Relaxed crystal structures

Sc4Se5S (C2/m), relaxed in HSE06:
{"group": "C2/m", "cell": {"a": 16.598, "b": 3.809, "c": 7.75, "beta": 103.91}, "sites": [["Sc", "4i", 0.1717, 0, 0.6004], ["Sc", "4i", 0.497, 0, 0.2435], ["Se", "2a", 0, 0, 0], ["Se", "4i", 0.3369, 0, 0.6533], ["Se", "4i", 0.3382, 0, 0.172], ["S", "2c", 0, 0, 0.5]]}

OsSeS (P213), relaxed in HSE06:
{"group": "P2_13", "cell": {"a": 5.773}, "sites": [["Os", "4a", 0.9916, 0.9916, 0.9916], ["S", "4a", 0.3851, 0.3851, 0.3851], ["Se", "4a", 0.618, 0.618, 0.618]]}

Sn4Se3S (R3m), relaxed in HSE06:
{"group": "R3m", "cell": {"a": 8.536, "c": 10.796}, "sites": [["Sn", "3a", 0, 0, 0.518], ["Sn", "9b", 0.4857, 0.5143, 0.4936], ["Se", "9b", 0.5087, 0.4913, 0.0034], ["S", "3a", 0, 0, 0.9589]]}

NaNbSeS (P-6m2), relaxed in HSE06:
{"group": "P-6m2", "cell": {"a": 3.462, "c": 14.522}, "sites": [["Nb", "1e", "2/3", "1/3", 0], ["Nb", "1d", "1/3", "2/3", 0.5], ["Na", "2g", 0, 0, 0.2401], ["S", "2h", "1/3", "2/3", 0.1049], ["Se", "2i", "2/3", "1/3", 0.386]]}

Na2TaNbSe2S2 (P-6m2), relaxed in HSE06:
{"group": "P-6m2", "cell": {"a": 3.455, "c": 14.554}, "sites": [["Nb", "1e", "2/3", "1/3", 0], ["Ta", "1d", "1/3", "2/3", 0.5], ["Na", "2g", 0, 0, 0.2398], ["S", "2h", "1/3", "2/3", 0.1048], ["Se", "2i", "2/3", "1/3", 0.3859]]}
